Relaxed structures: R-3m NaTmS2(0001) on P63/mmc MoSe2(0001)

6 cells of NaTmS2(0001) on 8 of MoSe2(0001), with [1-100] along [11-20]; the film is strained by −1.9% and −1.9% in the plane and +1.6% along its normal. The learned potential PET-MAD placed the film on the substrate, for up to three pairs of terminations. DFT then relaxed up to 6 Å on each side of the interface, with the rest of the substrate held and the rest of the film rigid, and the same atoms of each slab alone.

The interface (32 Mo, 18 Na, 36 S, 64 Se and 18 Tm atoms), relaxed in r2SCAN+rVV10:
168
Lattice="6.6199 0 0 0 11.466 0 0 0 60.48" pbc="T T F"
Se 1.66 0.955 7.713
Se 4.97 0.955 7.713
Se 0.005 3.822 7.713
Se 3.315 3.822 7.713
Se 1.66 6.688 7.713
Se 4.97 6.688 7.713
Se 0.005 9.555 7.713
Se 3.315 9.555 7.713
Mo 0.003 1.91 9.368
Mo 3.313 1.91 9.368
Mo 1.658 4.777 9.368
Mo 4.968 4.777 9.368
Mo 0.003 7.643 9.368
Mo 3.313 7.643 9.368
Mo 1.658 10.51 9.368
Mo 4.968 10.51 9.368
Se 1.657 0.954 11.017
Se 4.967 0.954 11.017
Se 0.002 3.82 11.017
Se 3.312 3.82 11.017
Se 1.657 6.687 11.017
Se 4.967 6.687 11.017
Se 0.002 9.553 11.017
Se 3.312 9.553 11.017
Se 0 1.911 14.302
Se 3.31 1.911 14.302
Se 1.655 4.777 14.302
Se 4.965 4.777 14.302
Se 0 7.644 14.302
Se 3.31 7.644 14.302
Se 1.655 10.51 14.302
Se 4.965 10.51 14.302
Mo 1.655 0.956 15.961
Mo 4.965 0.956 15.961
Mo 0 3.822 15.961
Mo 3.31 3.822 15.961
Mo 1.655 6.688 15.961
Mo 4.965 6.688 15.961
Mo 0 9.555 15.961
Mo 3.31 9.555 15.961
Se 0 1.911 17.62
Se 3.31 1.911 17.62
Se 1.655 4.777 17.62
Se 4.965 4.777 17.62
Se 0 7.644 17.62
Se 3.31 7.644 17.62
Se 1.655 10.51 17.62
Se 4.965 10.51 17.62
Se 1.655 0.956 20.865
Se 4.965 0.956 20.865
Se 0 3.822 20.865
Se 3.31 3.822 20.865
Se 1.655 6.688 20.865
Se 4.965 6.688 20.865
Se 0 9.555 20.865
Se 3.31 9.555 20.865
Mo 0 1.911 22.524
Mo 3.31 1.911 22.524
Mo 1.655 4.777 22.524
Mo 4.965 4.777 22.524
Mo 0 7.644 22.524
Mo 3.31 7.644 22.524
Mo 1.655 10.51 22.524
Mo 4.965 10.51 22.524
Se 1.655 0.956 24.183
Se 4.965 0.956 24.183
Se 0 3.822 24.183
Se 3.31 3.822 24.183
Se 1.655 6.688 24.183
Se 4.965 6.688 24.183
Se 0 9.555 24.183
Se 3.31 9.555 24.183
Se 3.295 7.649 27.439
Se 6.608 7.648 27.447
Se 1.646 10.525 27.443
Se 4.942 10.521 27.445
Se 3.293 1.921 27.451
Se 6.605 1.919 27.46
Se 1.644 4.776 27.453
Se 4.948 4.779 27.456
Mo 1.651 0.961 29.113
Mo 4.936 0.964 29.109
Mo 3.294 3.82 29.12
Mo 6.608 3.837 29.114
Mo 1.655 6.689 29.103
Mo 4.938 6.696 29.102
Mo 3.289 9.552 29.106
Mo 6.609 9.577 29.092
Se 6.611 7.661 30.719
Se 3.293 1.915 30.787
Se 6.603 1.908 30.755
Se 1.647 4.787 30.777
Se 4.946 4.792 30.772
Se 3.294 7.649 30.775
Se 1.643 10.515 30.767
Se 4.943 10.511 30.75
Na 6.316 3.405 33.402
Na 6.342 11.038 33.402
Na 6.287 7.182 33.498
S 0.83 1.481 34.866
S 4.114 3.389 34.885
S 0.823 5.29 34.889
S 4.096 7.202 34.906
S 0.823 9.117 34.873
S 4.119 11.029 34.877
Tm 5.21 1.474 36.389
Tm 1.938 3.381 36.388
Tm 5.202 5.291 36.412
Tm 1.929 7.208 36.4
Tm 5.204 9.123 36.399
Tm 1.939 11.031 36.377
S 3.014 1.471 37.919
S 6.339 3.38 37.917
S 3.005 5.293 37.931
S 6.332 7.209 37.921
S 3.007 9.123 37.924
S 6.342 11.031 37.909
Na 0.811 1.474 39.72
Na 4.121 3.385 39.72
Na 0.811 5.296 39.72
Na 4.121 7.207 39.72
Na 0.811 9.118 39.72
Na 4.121 11.029 39.72
S 5.224 1.474 41.523
S 1.914 3.385 41.523
S 5.224 5.296 41.523
S 1.914 7.207 41.523
S 5.224 9.118 41.523
S 1.914 11.029 41.523
Tm 3.019 1.474 43.047
Tm 6.329 3.385 43.047
Tm 3.019 5.296 43.047
Tm 6.329 7.207 43.047
Tm 3.019 9.118 43.047
Tm 6.329 11.029 43.047
S 0.811 1.473 44.571
S 4.121 3.384 44.571
S 0.811 5.295 44.571
S 4.121 7.206 44.571
S 0.811 9.117 44.571
S 4.121 11.028 44.571
Na 5.224 1.474 46.375
Na 1.914 3.385 46.375
Na 5.224 5.296 46.375
Na 1.914 7.207 46.375
Na 5.224 9.118 46.375
Na 1.914 11.029 46.375
S 3.032 1.473 48.162
S 6.312 3.385 48.172
S 3.032 5.295 48.162
S 6.312 7.207 48.172
S 3.032 9.117 48.162
S 6.312 11.029 48.172
Tm 0.829 1.471 49.72
Tm 4.103 3.381 49.75
Tm 0.829 5.293 49.72
Tm 4.103 7.203 49.75
Tm 0.829 9.115 49.72
Tm 4.103 11.025 49.75
S 5.218 1.472 51.324
S 1.924 3.384 51.285
S 5.218 5.294 51.324
S 1.924 7.206 51.285
S 5.218 9.117 51.324
S 1.924 11.028 51.285
Na 6.354 3.383 52.722
Na 6.354 7.205 52.722
Na 6.354 11.027 52.722

The strained slab of R-3m NaTmS2(0001) alone (18 Na, 36 S and 18 Tm atoms), relaxed in r2SCAN+rVV10:
72
Lattice="6.6199 0 0 0 11.466 0 0 0 33.6" pbc="T T F"
Na 6.298 3.385 7.206
Na 6.298 7.207 7.206
Na 6.298 11.029 7.206
S 0.817 1.474 8.604
S 4.106 3.385 8.639
S 0.817 5.296 8.604
S 4.106 7.207 8.639
S 0.817 9.118 8.604
S 4.106 11.029 8.639
Tm 1.931 3.385 10.133
Tm 1.931 7.207 10.133
Tm 1.931 11.029 10.133
Tm 5.199 1.474 10.154
Tm 5.199 5.296 10.154
Tm 5.199 9.118 10.154
S 2.999 1.474 11.665
S 6.337 3.385 11.659
S 2.999 5.296 11.665
S 6.337 7.207 11.659
S 2.999 9.118 11.665
S 6.337 11.029 11.659
Na 0.806 1.474 13.471
Na 4.116 3.385 13.471
Na 0.806 5.296 13.471
Na 4.116 7.207 13.471
Na 0.806 9.118 13.471
Na 4.116 11.029 13.471
S 5.22 1.474 15.274
S 1.91 3.385 15.274
S 5.22 5.296 15.274
S 1.91 7.207 15.274
S 5.22 9.118 15.274
S 1.91 11.029 15.274
Tm 3.014 1.474 16.798
Tm 6.324 3.385 16.798
Tm 3.014 5.296 16.798
Tm 6.324 7.207 16.798
Tm 3.014 9.118 16.798
Tm 6.324 11.029 16.798
S 0.807 1.474 18.322
S 4.117 3.385 18.322
S 0.807 5.296 18.322
S 4.117 7.207 18.322
S 0.807 9.118 18.322
S 4.117 11.029 18.322
Na 5.22 1.474 20.125
Na 1.91 3.385 20.125
Na 5.22 5.296 20.125
Na 1.91 7.207 20.125
Na 5.22 9.118 20.125
Na 1.91 11.029 20.125
S 3.028 1.474 21.913
S 6.307 3.385 21.923
S 3.028 5.296 21.913
S 6.307 7.207 21.923
S 3.028 9.118 21.913
S 6.307 11.029 21.923
Tm 0.825 1.471 23.471
Tm 4.099 3.382 23.5
Tm 0.825 5.293 23.471
Tm 4.099 7.204 23.5
Tm 0.825 9.115 23.471
Tm 4.099 11.026 23.5
S 1.919 3.385 25.035
S 1.919 7.207 25.035
S 1.919 11.029 25.035
S 5.214 1.473 25.075
S 5.214 5.295 25.075
S 5.214 9.117 25.075
Na 6.35 3.383 26.472
Na 6.35 7.205 26.472
Na 6.35 11.027 26.472
